Relaxed surfaces of VAsO5 (Cc)

Miller indices refer to the conventional cell with roughly a = 7.5 Å, b = 7.1 Å, c = 7.4 Å, beta = 116.6°. A slab's termination, or an adsorbate's site, needn't be the most stable one. Unless it was free, the lattice is the bulk crystal's, which may come from another functional.

A (111) slab (6 As, 30 O and 6 V atoms), relaxed in r2SCAN with the first 15 atoms held:
42
Lattice="5.1465 0 0 2.7151 9.9335 0 0 0 25.5871" pbc="T T F"
O 4.663 0.303 11.267
O 2.496 2.142 11.463
As 4.836 4.161 12.388
O 5.889 7.166 12.46
O 4.966 9.752 12.578
O 1.264 4.604 12.74
O 3.244 7.718 12.737
O 4.688 2.57 12.898
V 3.228 1.382 13.025
V 2.189 6.209 13.15
O 3.75 5.155 13.209
As 4.777 8.213 13.205
O 4.313 0.336 14.124
O 2.335 2.077 14.118
O 1.926 6.405 14.689
O 4.735 8.483 7.024
As 4.948 8.132 8.572
O 4.515 6.378 8.824
O 3.458 1.063 9.02
O 2.629 3.656 9.116
O 0.801 1.601 9.287
O 6.483 8.387 9.289
V 4.833 0.013 9.736
V 3.565 5.152 9.673
O 3.871 8.883 9.703
As 2.329 2.078 9.773
O 4.744 4.293 10.674
O 2.638 5.904 10.697
O 4.724 8.256 14.887
As 4.603 0.351 15.841
O 1.03 0.762 16.149
O 5.682 3.389 16.092
O 3.111 3.971 16.313
O 7.054 8.638 16.285
O 5.139 5.92 16.435
V 5.502 7.64 16.406
O 3.509 1.314 16.635
V 1.993 2.479 16.683
As 4.602 4.34 17.075
O 4.665 8.287 17.543
O 1.814 2.531 18.218
O 4.7 4.306 18.673

A (010) slab (6 As, 30 O and 6 V atoms), relaxed in r2SCAN:
42
Lattice="7.3994 0 0 -3.3529 6.6984 0 0 0 25.0776" pbc="T T F"
O -1.184 3.324 7.555
O 1.775 3.042 7.814
O -0.412 6.235 7.764
O 4.173 4.295 8.646
O 4.517 1.559 8.757
O 1.922 5.794 8.844
V 5.537 2.963 8.913
V 3.625 0.032 9.069
As 1.341 2.307 9.172
O -0.257 2.197 9.69
As 2.995 4.854 9.671
O 2.112 0.951 9.79
O 2.121 3.552 10.519
O 0.052 5.688 10.647
O 5.472 3.731 10.728
O 3.733 5.902 10.807
As -0.899 4.694 11.611
O 0.741 1.23 12.133
O 3.482 2.119 12.327
V 4.017 6.588 12.444
O 0.22 3.791 12.5
O 5.596 0.442 12.578
V 1.994 3.239 12.634
O -1.894 5.468 12.751
O 2.764 4.579 12.945
As 4.477 1.345 13.467
O 1.71 2.552 14.27
O 3.449 0.382 14.35
O 5.428 2.339 14.43
O 0.097 0.203 14.559
O 4.135 4.3 15.287
As 0.972 1.505 15.406
O 1.767 5.546 15.387
As 3.364 5.656 15.906
V 5.648 3.382 16.009
O -0.102 2.444 16.233
V 0.161 6.312 16.165
O -0.859 4.908 16.32
O 2.149 0.946 16.432
O 4.964 2.886 17.314
O 3.798 6.391 17.264
O 0.84 6.673 17.523

A (110) slab (6 As, 30 O and 6 V atoms), relaxed in r2SCAN with the first 16 atoms held:
42
Lattice="5.1465 0 0 2.4103 6.9958 0 0 0 28.8233" pbc="T T F"
O 4.358 1.472 11.825
O 4.384 4.248 12.139
V 2.923 3.273 12.831
O 1.946 1.691 13.206
O 2.03 4.414 13.444
O 4.008 2.898 14.301
O 2.635 6.99 14.339
O 5.28 6.373 14.368
As 1.757 0.655 14.506
V 6.725 5.876 15.438
As 4.226 3.718 15.775
O 5.8 4.276 15.865
O 1.886 1.504 15.956
O 3.14 4.985 16.005
O 6.463 6.8 16.684
O 4.079 2.58 16.998
O 3.574 5.304 6.811
V 3.118 4.939 8.278
O 2.339 3.253 8.361
O 2.207 6.154 8.915
O 4.547 4.809 9.445
O 5.634 1.693 9.507
O 3.118 0.941 9.591
As 2.049 2.249 9.672
V 4.638 0.498 10.604
As 4.603 5.469 11.003
O 2.207 3.151 11.114
O 6.155 5.981 11.316
O 3.502 6.716 11.279
V 2.638 1.539 17.635
O 4.332 6.878 18.195
O 1.699 2.607 18.309
O 3.913 1.482 19.198
O 2.377 5.27 19.323
O 4.901 4.435 19.454
As 3.89 6.043 19.597
As 4.3 2.823 20.096
V 1.541 4.241 20.624
O 5.717 2.627 20.952
O 4.181 6.726 21.016
O 3.063 3.353 21.116
O 6.432 5.156 21.845

A (101) slab (12 As, 60 O and 12 V atoms), relaxed in r2SCAN with the first 30 atoms held:
84
Lattice="7.0593 0 0 0 12.668 0 0 0 27.5684" pbc="T T F"
O 7.024 0.035 12.056
O 3.565 6.369 12.056
O 1.932 4.395 12.425
O 1.598 10.729 12.425
O 4.706 3.078 12.463
O 5.883 9.412 12.463
O 1.931 1.731 12.606
As 0.922 3.07 12.583
O 1.598 8.065 12.606
As 2.608 9.404 12.583
V 1.894 6.227 12.915
V 1.636 12.561 12.915
O 0.048 6.08 13.149
O 3.482 12.414 13.149
O 0.036 3.175 14.012
O 3.494 9.509 14.012
O 5.461 1.201 14.382
O 2.354 6.218 14.42
O 5.128 7.535 14.382
O 1.176 12.552 14.42
As 6.138 6.211 14.539
As 4.451 12.545 14.539
O 5.128 4.872 14.563
O 5.461 11.206 14.563
V 5.423 3.033 14.871
V 5.166 9.367 14.871
O 3.578 2.886 15.105
O 7.011 9.22 15.105
O 7.024 6.316 15.968
O 3.565 12.65 15.968
O 4.004 3.279 7.283
O 6.585 9.613 7.283
O 2.106 1.544 8.351
As 2.906 3.136 8.446
O 1.728 4.476 8.419
O 1.424 7.878 8.351
As 0.624 9.47 8.446
O 1.801 10.81 8.419
V 1.805 6.223 9.016
V 1.725 12.557 9.016
O 3.541 6.316 9.262
O 7.048 12.65 9.262
O 3.481 3.221 10.07
O 0.049 9.555 10.07
O 5.057 1.262 10.44
O 5.532 7.596 10.44
O 1.215 6.213 10.473
O 2.314 12.547 10.473
O 5.466 4.92 10.572
O 5.123 11.254 10.572
As 4.52 6.293 10.689
As 6.069 12.627 10.689
V 5.124 3.088 10.964
V 5.465 9.422 10.964
O 6.979 2.924 11.184
O 3.61 9.258 11.184
O 1.538 4.313 16.3
O 1.992 10.647 16.3
O 1.505 1.631 16.408
As 2.504 2.968 16.432
O 5.888 3.027 16.365
O 2.025 7.965 16.408
As 1.026 9.302 16.432
O 4.701 9.361 16.365
V 1.68 6.15 16.882
V 1.849 12.484 16.882
O 3.446 5.91 17.218
O 0.084 12.244 17.218
O 3.267 2.965 17.952
O 0.263 9.299 17.952
O 1.094 6.226 18.318
O 2.435 12.56 18.318
O 5.503 1.259 18.387
O 5.086 7.593 18.387
O 5.377 4.671 18.517
O 5.212 11.005 18.517
As 4.315 6.059 18.737
As 6.274 12.394 18.737
V 4.858 2.912 18.783
V 5.731 9.246 18.783
O 3.468 6.062 20.097
O 0.062 12.396 20.097
O 4.455 2.85 20.278
O 6.134 9.184 20.278
